Relaxed point defects in InAl3Sb4 (P-43m)

Each is one defect in a periodic cell, named by the atoms that it adds and removes. Nearby atoms may have rearranged, and its site needn't be the most stable one. Unless it was free, the lattice is the bulk crystal's, which may come from another functional.

V in place of one In atom (Al18In5Sb24V, charge +2), relaxed in r2SCAN+rVV10:
48
Lattice="-6.2446 -6.2446 6.2446 -6.2446 6.2446 6.2446 -6.2446 0 -12.4892" pbc="T T T"
Sb -7.739 -1.49 -10.99
Al -9.36 0.051 -9.362
Sb -10.854 -1.609 -7.877
Sb -7.867 1.637 -7.829
Al -9.356 -3.125 -6.284
V -12.488 -6.226 -6.242
In -6.257 -0.011 -6.217
Al -9.375 3.145 -6.203
Sb -10.983 -4.722 -4.737
Sb -7.872 -1.643 -4.625
Sb -10.868 1.602 -4.634
Al -12.53 -3.124 -3.126
Al -9.353 -0.011 -3.117
Al -3.129 -0.026 -3.116
Al -12.431 3.138 -3.133
Al -6.256 3.109 -3.123
Sb -7.863 -4.636 -1.638
Sb -10.854 -1.653 -1.642
Sb -4.653 -1.598 -1.602
Sb -14.083 1.635 -1.643
Sb -7.858 1.606 -1.603
Sb -10.874 4.657 -1.604
Al -9.366 -3.155 -0.001
In -12.456 -0.007 -0.046
In -6.272 -0.012 0.034
Al -9.365 3.12 0
Sb -10.87 -4.635 1.631
Sb -7.874 -1.651 1.636
Sb -14.074 -1.591 1.594
Sb -10.873 1.605 1.598
Sb -4.654 1.635 1.638
Sb -7.856 4.663 1.596
Al -6.204 -3.128 3.119
Al -15.605 -0.027 3.107
Al -9.38 -0.013 3.112
Al -12.482 3.107 3.114
Al -6.3 3.143 3.123
Sb -10.859 -1.648 4.619
Sb -7.861 1.602 4.625
Sb -7.752 -4.727 4.741
In -12.471 -0.009 6.207
In -6.237 0.007 6.234
Al -9.353 3.14 6.198
Al -9.376 -3.124 6.283
Sb -10.866 1.633 7.828
Sb -7.871 -1.598 7.865
Al -9.367 0.05 9.352
Sb -10.998 -1.486 10.988

V in place of one In atom (Al18In5Sb24V, atomic moments summing to 1.9 μB), relaxed in r2SCAN+rVV10:
48
Lattice="-6.2446 -6.2446 6.2446 -6.2446 6.2446 6.2446 -6.2446 0 -12.4892" pbc="T T T"
Al -9.354 0.006 -9.373
Sb -7.862 1.626 -7.85
Al -9.375 -3.132 -6.255
In -6.247 -0.004 -6.248
Al -9.382 3.144 -6.245
Sb -10.935 -4.689 -4.7
Sb -7.864 -1.621 -4.638
Sb -10.871 1.612 -4.634
Al -12.494 -3.137 -3.144
Al -9.361 -0.001 -3.123
Al -3.111 0.008 -3.11
Al -12.482 3.144 -3.146
Al -6.246 3.118 -3.124
Sb -7.859 -4.633 -1.621
Sb -10.872 -1.628 -1.63
Sb -4.634 -1.61 -1.618
Sb -14.097 1.628 -1.634
Sb -7.849 1.605 -1.603
Sb -10.869 4.639 -1.619
Sb -17.181 -1.54 -1.549
Al -9.365 -3.128 -0.002
In -12.49 -0.005 -0.027
In -6.234 -0.004 0.019
Al -9.366 3.124 -0.002
Sb -10.872 -4.635 1.614
Sb -14.095 -1.607 1.61
Sb -7.856 -1.626 1.622
Sb -1.558 -1.546 1.551
Sb -10.88 1.605 1.599
Sb -4.634 1.631 1.631
Sb -7.859 4.642 1.61
Al -6.24 -3.139 3.135
Al -15.62 0.009 3.103
Al -9.369 -0.002 3.115
Al -12.489 3.12 3.115
Al -6.25 3.148 3.14
Sb -10.864 -1.625 4.627
Sb -4.624 -1.609 4.622
Sb -7.859 1.612 4.627
Sb -7.797 -4.69 4.695
V -6.248 -6.239 6.248
Al -9.354 -3.132 6.249
In -12.48 -0.006 6.233
In -6.242 0.002 6.24
Al -9.35 3.14 6.24
Sb -10.871 1.623 7.845
Sb -7.863 -1.604 7.861
Al -9.379 0.007 9.369

V in place of one In atom (Al18In5Sb24V, charge -2, atomic moments summing to 2.8 μB), relaxed in r2SCAN+rVV10:
48
Lattice="-6.2446 -6.2446 6.2446 -6.2446 6.2446 6.2446 -6.2446 0 -12.4892" pbc="T T T"
Sb -7.812 -1.526 -10.904
Sb -7.883 1.62 -7.872
Sb -10.887 -1.651 -7.843
In -6.26 0.007 -6.278
Al -9.396 3.177 -6.295
Al -9.4 -3.183 -6.207
Sb -10.922 -4.748 -4.68
Sb -10.887 1.648 -4.654
Sb -7.868 -1.603 -4.647
Al -12.452 -3.182 -3.163
Al -6.25 -3.102 -3.119
Al -9.376 0.031 -3.145
Al -3.12 0.042 -3.138
Al -12.531 3.154 -3.14
Sb -7.834 -4.616 -1.582
Sb -10.878 -1.604 -1.637
Sb -4.614 -1.604 -1.627
Sb -14.112 1.603 -1.626
Sb -7.846 1.617 -1.614
Sb -10.867 4.633 -1.623
Al -9.363 -3.085 -0.001
In -12.505 -0.009 -0.012
In -6.224 -0.001 0.002
Al -9.369 3.126 -0.002
Sb -10.895 -4.616 1.577
Sb -14.117 -1.603 1.622
Sb -7.847 -1.596 1.628
Sb -10.889 1.613 1.609
Sb -4.618 1.609 1.623
Sb -7.863 4.632 1.615
Al -6.273 -3.177 3.149
Al -12.485 -3.104 3.111
Al -3.129 -0.05 3.126
Al -15.61 0.045 3.13
Al -9.355 0.031 3.138
Al -6.2 3.162 3.14
Sb -10.859 -1.61 4.636
Sb -7.845 1.65 4.647
Sb -7.804 -4.741 4.66
Al -9.325 -3.182 6.2
In -6.243 -0.015 6.238
V -6.259 6.232 6.247
In -12.468 0.001 6.267
Al -9.34 3.173 6.291
Sb -7.839 -1.65 7.837
Sb -10.848 1.614 7.865
Al -9.358 -0.053 9.359
Sb -10.928 -1.508 10.913

V in place of one In atom (Al18In5Sb24V, charge -4, atomic moments summing to 2.9 μB), relaxed in r2SCAN+rVV10:
48
Lattice="-6.2446 -6.2446 6.2446 -6.2446 6.2446 6.2446 -6.2446 0 -12.4892" pbc="T T T"
Sb -7.786 -1.547 -10.936
Sb -10.868 -1.638 -7.856
Sb -7.853 1.588 -7.889
In -6.223 0.013 -6.269
Al -9.391 3.135 -6.317
Al -9.399 -3.159 -6.191
Sb -10.961 -4.718 -4.712
Sb -10.895 1.634 -4.653
Sb -7.859 -1.577 -4.635
Al -12.447 -3.158 -3.16
Al -6.246 -3.091 -3.118
Al -15.635 -0.074 -3.091
Al -9.38 0.053 -3.134
Al -3.08 0.063 -3.099
Al -12.553 3.131 -3.134
Sb -7.858 -4.584 -1.599
Sb -10.878 -1.589 -1.626
Sb -4.579 -1.629 -1.63
Sb -14.131 1.586 -1.599
Sb -7.847 1.643 -1.609
Sb -10.867 4.624 -1.644
Al -9.365 -3.071 0.004
In -12.514 -0.015 0.018
In -6.217 -0.016 -0.034
Al -9.368 3.135 -0.001
Sb -10.878 -4.59 1.6
Sb -14.149 -1.626 1.619
Sb -7.844 -1.584 1.624
Sb -10.893 1.643 1.608
Sb -4.605 1.581 1.591
Sb -7.858 4.625 1.633
Al -12.491 -3.094 3.112
Al -3.098 -0.076 3.086
Al -15.645 0.066 3.092
Al -9.354 0.053 3.125
Al -6.181 3.127 3.125
Al -6.281 -3.16 3.155
Sb -10.869 -1.582 4.625
Sb -7.84 1.634 4.646
Sb -7.768 -4.717 4.708
Sb -4.701 4.692 4.683
Al -9.333 -3.158 6.189
In -6.245 -0.044 6.238
V -6.24 6.21 6.239
In -12.503 0.013 6.256
Al -9.341 3.137 6.312
Sb -7.861 -1.635 7.854
Sb -10.876 1.588 7.882

V in place of one In atom (Al18In5Sb24V, charge -3, atomic moments summing to 3.1 μB), relaxed in r2SCAN+rVV10:
48
Lattice="-6.2446 -6.2446 6.2446 -6.2446 6.2446 6.2446 -6.2446 0 -12.4892" pbc="T T T"
Sb -10.869 -1.637 -7.858
Sb -7.851 1.592 -7.887
In -6.224 0.011 -6.27
Al -9.391 3.129 -6.312
Al -9.405 -3.156 -6.192
Sb -10.964 -4.708 -4.71
Sb -14.025 4.691 -4.7
Sb -7.853 -1.577 -4.638
Sb -10.89 1.631 -4.647
Al -12.451 -3.155 -3.161
Al -6.245 -3.089 -3.115
Al -9.373 0.04 -3.131
Al -3.078 0.058 -3.094
Al -12.553 3.128 -3.138
Sb -7.858 -4.603 -1.602
Sb -10.882 -1.585 -1.621
Sb -4.587 -1.622 -1.622
Sb -14.141 1.595 -1.603
Sb -7.84 1.63 -1.609
Sb -10.871 4.625 -1.641
Al -9.363 -3.07 0.001
In -12.521 -0.007 0.004
In -6.209 -0.008 -0.022
Al -9.368 3.138 -0.001
Sb -10.871 -4.604 1.599
Sb -14.142 -1.615 1.612
Sb -7.842 -1.579 1.617
Sb -10.897 1.628 1.604
Sb -4.597 1.59 1.597
Sb -7.858 4.627 1.632
Al -12.491 -3.091 3.106
Al -3.089 -0.072 3.084
Al -9.362 0.04 3.122
Al -15.65 0.06 3.089
Al -6.185 3.122 3.13
Al -6.282 -3.158 3.159
Sb -10.877 -1.583 4.629
Sb -7.847 1.631 4.643
Sb -7.77 -4.708 4.711
Sb -4.7 4.677 4.686
Al -9.329 -3.153 6.192
In -6.242 -0.032 6.238
V -6.234 6.216 6.235
In -12.5 0.012 6.261
Al -9.34 3.134 6.311
Sb -7.858 -1.633 7.852
Sb -10.879 1.596 7.885
Al -9.399 -0.069 9.398

V in place of one In atom (Al18In5Sb24V, charge -1, atomic moments summing to 2.4 μB), relaxed in r2SCAN+rVV10:
48
Lattice="-6.2446 -6.2446 6.2446 -6.2446 6.2446 6.2446 -6.2446 0 -12.4892" pbc="T T T"
Sb -7.848 1.62 -7.864
In -6.239 -0.002 -6.256
Al -9.365 3.155 -6.282
Al -9.393 -3.153 -6.229
V -12.491 6.073 -6.241
Sb -10.971 -4.727 -4.753
Sb -10.877 1.644 -4.651
Sb -7.868 -1.608 -4.645
Al -12.458 -3.165 -3.175
Al -6.249 -3.11 -3.128
Al -9.371 0.022 -3.136
Al -3.09 0.047 -3.084
Al -12.509 3.164 -3.147
Sb -7.861 -4.628 -1.621
Sb -10.874 -1.619 -1.639
Sb -4.627 -1.604 -1.622
Sb -17.086 -1.531 -1.632
Sb -14.092 1.632 -1.628
Sb -7.846 1.612 -1.605
Sb -10.86 4.645 -1.63
Al -9.365 -3.11 -0.001
In -12.497 -0.009 -0.027
In -6.233 -0.007 0.018
Al -9.366 3.133 -0.002
Sb -10.871 -4.629 1.615
Sb -14.103 -1.603 1.615
Sb -7.854 -1.618 1.633
Sb -1.653 -1.539 1.632
Sb -10.885 1.611 1.599
Sb -4.64 1.633 1.623
Sb -7.871 4.647 1.623
Al -12.483 -3.111 3.121
Al -15.64 0.045 3.077
Al -9.359 0.022 3.128
Al -6.224 3.168 3.142
Al -6.271 -3.167 3.165
Al -3.163 0.006 3.158
Sb -10.857 -1.612 4.636
Sb -4.647 -1.625 4.645
Sb -7.854 1.645 4.645
Sb -7.754 -4.73 4.745
Al -9.333 -3.157 6.223
In -12.49 -0.007 6.242
In -6.243 0.002 6.24
Al -9.37 3.151 6.276
Sb -7.838 -1.623 7.838
Sb -10.884 1.614 7.856
Al -9.326 0.005 9.327

V in place of one In atom (Al18In5Sb24V, charge +1, atomic moments summing to 1.2 μB), relaxed in r2SCAN+rVV10:
48
Lattice="-6.2446 -6.2446 6.2446 -6.2446 6.2446 6.2446 -6.2446 0 -12.4892" pbc="T T T"
Al -9.347 0.019 -9.384
Sb -7.857 1.622 -7.848
Al -9.354 -3.134 -6.279
In -6.245 -0.012 -6.241
Al -9.366 3.142 -6.234
Sb -10.957 -4.685 -4.724
Sb -13.998 4.695 -4.726
Sb -7.865 -1.631 -4.641
Sb -10.862 1.609 -4.643
Al -12.502 -3.13 -3.132
Al -9.353 -0.007 -3.126
Al -3.11 -0.007 -3.116
Al -12.45 3.137 -3.141
Al -6.244 3.111 -3.127
Sb -7.859 -4.637 -1.64
Sb -10.86 -1.635 -1.638
Sb -4.641 -1.605 -1.62
Sb -14.082 1.622 -1.645
Sb -7.848 1.604 -1.611
Sb -10.862 4.645 -1.616
Al -9.361 -3.141 -0.01
In -12.468 -0.007 -0.038
In -6.248 -0.009 0.015
Al -9.361 3.121 -0.008
Sb -10.865 -4.635 1.617
Sb -14.075 -1.603 1.597
Sb -7.86 -1.634 1.618
Sb -10.874 1.606 1.595
Sb -4.642 1.625 1.626
Sb -7.857 4.652 1.592
Al -6.218 -3.133 3.109
Al -15.612 -0.011 3.092
Al -9.369 -0.006 3.107
Al -12.483 3.114 3.107
Al -6.271 3.145 3.117
Sb -10.857 -1.635 4.618
Sb -4.61 -1.618 4.607
Sb -7.854 1.612 4.62
Sb -7.763 -4.685 4.706
Sb -4.726 4.699 4.711
V -6.24 -6.23 6.237
In -12.471 -0.008 6.215
In -6.232 0.006 6.227
Al -9.351 3.14 6.213
Al -9.366 -3.133 6.259
Sb -10.861 1.618 7.831
Sb -7.86 -1.61 7.855
Al -9.368 0.016 9.361

Cr in place of one Al atom (Al17CrIn6Sb24, charge +3, atomic moments summing to 2.3 μB), relaxed in r2SCAN+rVV10:
48
Lattice="-6.2446 -6.2446 6.2446 -6.2446 6.2446 6.2446 -6.2446 0 -12.4892" pbc="T T T"
Sb -7.859 -1.61 -10.867
Sb -7.903 1.658 -7.888
In -6.202 0.013 -6.276
Al -9.342 -3.112 -6.249
In -12.489 -0.039 -6.218
Al -9.402 3.133 -6.229
Sb -7.833 -1.571 -4.651
Sb -10.85 -4.576 -4.58
Sb -14.12 -1.636 -4.577
Sb -10.89 1.617 -4.625
Cr -12.5 -3.133 -3.108
Al -9.341 0.012 -3.146
Al -3.121 -0.009 -3.127
Al -12.493 3.127 -3.122
Al -6.24 3.114 -3.113
Sb -10.854 -1.64 -1.667
Sb -7.837 -4.615 -1.62
Sb -4.611 -1.615 -1.616
Sb -14.101 1.624 -1.615
Sb -7.855 1.625 -1.604
Sb -10.868 4.629 -1.627
Al -9.352 -3.131 -0.007
In -12.492 -0.039 -0.039
In -6.245 -0.026 -0.012
In -0.034 0.022 0.025
Al -9.377 3.118 -0.004
Sb -10.871 -4.606 1.61
Sb -14.091 -1.608 1.602
Sb -7.859 -1.608 1.602
Sb -10.871 1.59 1.588
Sb -4.649 1.625 1.627
Sb -7.869 4.633 1.609
Al -6.257 -3.134 3.109
Al -15.588 -0.026 3.141
Al -9.369 -0.028 3.12
Al -3.148 -0.036 3.104
Al -12.463 3.112 3.104
Al -6.28 3.109 3.139
Sb -7.874 -4.605 4.631
Sb -10.87 -1.614 4.634
Sb -4.646 -1.617 4.642
Sb -7.874 1.59 4.653
In -12.485 -0.026 6.241
Al -9.381 -3.13 6.259
Al -9.358 3.116 6.257
Sb -10.88 1.621 7.851
Al -9.394 0.007 9.39
Sb -10.905 -1.578 10.894

Cr in place of one Al atom (Al17CrIn6Sb24, charge +1, atomic moments summing to 2.3 μB), relaxed in r2SCAN+rVV10:
48
Lattice="-6.2446 -6.2446 6.2446 -6.2446 6.2446 6.2446 -6.2446 0 -12.4892" pbc="T T T"
Sb -7.897 1.642 -7.879
Sb -10.9 4.655 -7.83
Al -9.344 -3.099 -6.253
In -6.212 0.028 -6.283
In -12.493 -0.033 -6.222
Al -9.397 3.143 -6.226
Sb -7.834 -1.585 -4.658
Sb -10.858 -4.591 -4.594
Sb -14.14 -1.643 -4.587
Sb -10.894 1.606 -4.631
Al -9.335 0.027 -3.154
Cr -12.498 -3.121 -3.11
Al -3.124 -0.004 -3.126
Al -12.495 3.13 -3.121
Al -6.241 3.12 -3.124
Sb -10.835 -1.645 -1.658
Sb -7.825 -4.633 -1.612
Sb -4.627 -1.625 -1.626
Sb -14.095 1.612 -1.607
Sb -7.85 1.617 -1.609
Sb -10.862 4.631 -1.625
Al -9.335 -3.146 0.008
In -12.486 -0.032 -0.032
In -6.245 -0.022 -0.016
In -0.031 0.031 0.031
Al -9.363 3.121 0.002
Sb -10.871 -4.625 1.608
Sb -14.096 -1.614 1.605
Sb -7.857 -1.608 1.613
Sb -1.626 -1.61 1.621
Sb -10.871 1.589 1.587
Sb -4.666 1.611 1.614
Sb -7.858 4.625 1.622
Al -6.255 -3.131 3.121
Al -15.585 0.001 3.139
Al -9.367 -0.002 3.119
Al -3.153 -0.005 3.106
Al -12.48 3.117 3.091
Al -6.26 3.118 3.152
Sb -7.871 -4.628 4.635
Sb -10.873 -1.611 4.625
Sb -4.644 -1.623 4.64
Sb -7.865 1.589 4.657
Al -9.399 -3.145 6.24
Al -9.373 3.118 6.246
In -12.483 -0.023 6.251
Sb -10.885 1.613 7.854
Al -9.398 0.023 9.399

Cr in place of one Al atom (Al17CrIn6Sb24, charge -1, atomic moments summing to 3.3 μB), relaxed in r2SCAN+rVV10:
48
Lattice="-6.2446 -6.2446 6.2446 -6.2446 6.2446 6.2446 -6.2446 0 -12.4892" pbc="T T T"
Sb -7.852 -1.563 -10.85
Al -9.374 0.053 -9.328
Sb -10.847 -1.614 -7.841
Sb -7.925 1.704 -7.817
Al -9.286 -3.153 -6.296
In -6.277 0.056 -6.286
In -12.457 -6.186 -6.208
Al -9.452 3.094 -6.186
Sb -10.816 -4.539 -4.664
Sb -7.827 -1.608 -4.655
Sb -10.924 1.554 -4.593
Al -6.272 3.121 -3.162
Cr -12.496 -3.121 -3.121
Al -9.369 -0.05 -3.101
Al -3.125 -0.006 -3.124
Al -12.491 3.125 -3.123
Sb -14.058 1.558 -1.651
Sb -7.836 -4.627 -1.597
Sb -10.798 -1.709 -1.582
Sb -4.628 -1.618 -1.603
Sb -7.868 1.613 -1.628
Sb -10.881 4.678 -1.638
In -12.443 -0.08 -0.045
In -6.259 0 -0.006
Al -9.385 3.141 -0.029
Al -9.303 -3.116 0.063
Sb -10.872 -4.639 1.608
Sb -14.13 -1.607 1.595
Sb -10.887 1.608 1.581
Sb -4.654 1.618 1.599
Sb -7.862 4.627 1.603
Sb -7.821 -1.597 1.664
Al -9.369 0.031 3.121
Al -15.607 0.054 3.086
Al -12.481 3.121 3.114
Al -6.26 3.118 3.132
Al -6.224 -3.123 3.16
Sb -7.867 -4.638 4.634
Sb -10.915 -1.6 4.578
Sb -7.854 1.608 4.667
Sb -4.665 4.634 4.655
Al -9.434 -3.115 6.184
In -12.474 -0.001 6.247
In -6.288 -0.082 6.282
Al -9.353 3.143 6.278
Sb -7.938 -1.705 7.824
Sb -10.87 1.612 7.874
Al -9.368 -0.05 9.345

Cr in place of one Al atom (Al17CrIn6Sb24, charge -3, atomic moments summing to 3.5 μB), relaxed in r2SCAN+rVV10:
48
Lattice="-6.2446 -6.2446 6.2446 -6.2446 6.2446 6.2446 -6.2446 0 -12.4892" pbc="T T T"
Sb -7.859 -1.588 -10.859
Al -9.397 -0.015 -9.303
Sb -7.891 1.622 -7.881
Sb -10.885 -1.656 -7.809
In -6.313 0.005 -6.279
Al -9.389 3.049 -6.262
Al -9.349 -3.199 -6.221
Sb -10.856 -4.617 -4.597
Sb -7.861 -1.627 -4.616
Sb -10.899 1.599 -4.613
Cr -12.5 -3.098 -3.118
Al -6.257 -3.125 -3.107
Al -9.352 0.015 -3.085
Al -3.126 0.01 -3.122
Al -12.494 3.112 -3.12
Sb -7.863 -4.649 -1.604
Sb -10.812 -1.634 -1.636
Sb -4.633 -1.602 -1.61
Sb -14.086 1.595 -1.627
Sb -7.832 1.654 -1.617
Sb -10.874 4.655 -1.631
In -12.432 -0.047 -0.053
Al -9.35 -3.08 0.008
In -18.663 0.006 0.031
In -6.261 -0.001 0.003
Al -9.381 3.148 -0.011
Sb -10.873 -4.649 1.576
Sb -14.092 -1.647 1.56
Sb -10.894 1.63 1.603
Sb -4.627 1.597 1.607
Sb -7.86 4.644 1.614
Sb -7.849 -1.596 1.657
Al -12.476 -3.117 3.073
Al -15.585 -0.011 3.058
Al -9.37 0.042 3.121
Al -6.238 3.119 3.11
Al -6.266 -3.121 3.173
Sb -10.888 -1.598 4.588
Sb -7.844 1.628 4.639
Sb -4.627 4.617 4.613
Sb -7.868 -4.653 4.671
Al -9.385 -3.08 6.238
In -12.474 -0.004 6.24
In -6.293 -0.045 6.288
Al -9.353 3.147 6.258
Sb -7.919 -1.627 7.871
Sb -10.906 1.653 7.859
Al -9.382 0.015 9.325

Cr in place of one Al atom (Al17CrIn6Sb24, charge -2, atomic moments summing to 3.7 μB), relaxed in r2SCAN+rVV10:
48
Lattice="-6.2446 -6.2446 6.2446 -6.2446 6.2446 6.2446 -6.2446 0 -12.4892" pbc="T T T"
Sb -7.854 -1.593 -10.864
Al -9.384 -0.02 -9.303
Sb -7.877 1.607 -7.877
Sb -10.887 -1.65 -7.812
In -6.31 -0.006 -6.268
Al -9.377 3.049 -6.262
Al -9.359 -3.196 -6.22
Sb -10.864 -4.635 -4.608
Sb -7.871 -1.625 -4.613
Sb -10.895 1.592 -4.62
Cr -12.497 -3.102 -3.122
Al -6.263 -3.12 -3.103
Al -9.362 0.01 -3.08
Al -3.125 0.014 -3.123
Al -12.492 3.108 -3.122
Sb -7.874 -4.645 -1.61
Sb -10.834 -1.622 -1.624
Sb -4.636 -1.603 -1.607
Sb -14.087 1.592 -1.623
Sb -7.832 1.651 -1.614
Sb -10.878 4.648 -1.625
Al -9.361 -3.08 0.003
In -18.667 -0.005 0.02
In -12.438 -0.035 -0.036
In -6.254 0.011 0.009
Al -9.378 3.142 -0.007
Sb -10.876 -4.648 1.579
Sb -14.09 -1.643 1.566
Sb -7.853 -1.6 1.647
Sb -10.897 1.638 1.614
Sb -4.619 1.6 1.611
Sb -7.853 4.645 1.607
Al -12.474 -3.116 3.081
Al -15.599 -0.019 3.058
Al -9.369 0.045 3.122
Al -6.233 3.124 3.104
Al -6.267 -3.12 3.165
Sb -10.881 -1.601 4.598
Sb -7.842 1.638 4.631
Sb -4.619 4.615 4.613
Sb -7.865 -4.65 4.668
Al -9.375 -3.079 6.246
In -12.481 0.009 6.231
In -6.293 -0.034 6.273
Al -9.358 3.141 6.256
Sb -7.901 -1.615 7.864
Sb -10.906 1.649 7.859
Al -9.376 0.009 9.324

Cr in place of one Al atom (Al17CrIn6Sb24, atomic moments summing to 2.8 μB), relaxed in r2SCAN+rVV10:
48
Lattice="-6.2446 -6.2446 6.2446 -6.2446 6.2446 6.2446 -6.2446 0 -12.4892" pbc="T T T"
Sb -7.872 -1.588 -10.851
Sb -7.977 1.668 -7.882
Sb -10.893 -1.641 -7.822
Al -9.296 -3.121 -6.264
In -6.236 0.077 -6.334
In -12.499 -6.169 -6.165
In -12.524 -0.079 -6.175
Al -9.442 3.125 -6.215
Sb -7.803 -1.568 -4.682
Sb -10.775 -4.574 -4.6
Sb -10.912 1.59 -4.615
Al -9.32 0.019 -3.152
Cr -12.495 -3.168 -3.116
Al -3.124 0.003 -3.125
Al -12.493 3.131 -3.121
Sb -10.79 -1.666 -1.691
Sb -7.807 -4.639 -1.619
Sb -4.626 -1.622 -1.624
Sb -14.073 1.592 -1.625
Sb -7.847 1.628 -1.62
Sb -10.86 4.654 -1.64
In -12.454 -0.081 -0.079
Al -9.318 -3.134 -0.007
In -6.256 -0.014 -0.017
Al -9.372 3.131 -0.009
Sb -10.86 -4.625 1.588
Sb -14.086 -1.632 1.579
Sb -7.856 -1.606 1.621
Sb -10.882 1.58 1.567
Sb -4.683 1.605 1.619
Sb -7.859 4.627 1.62
Al -12.476 -3.128 3.102
Al -6.266 -3.127 3.142
Al -15.549 -0.005 3.108
Al -9.369 0.01 3.12
Al -3.19 -0.01 3.137
Al -12.472 3.122 3.081
Al -6.268 3.122 3.162
Sb -10.875 -1.613 4.619
Sb -7.882 -4.623 4.657
Sb -7.859 1.581 4.676
Sb -4.687 4.671 4.681
Al -9.415 -3.13 6.26
In -12.471 -0.014 6.252
Al -9.365 3.131 6.259
Sb -7.94 -1.658 7.937
Sb -10.892 1.628 7.867
Al -9.418 0.019 9.396
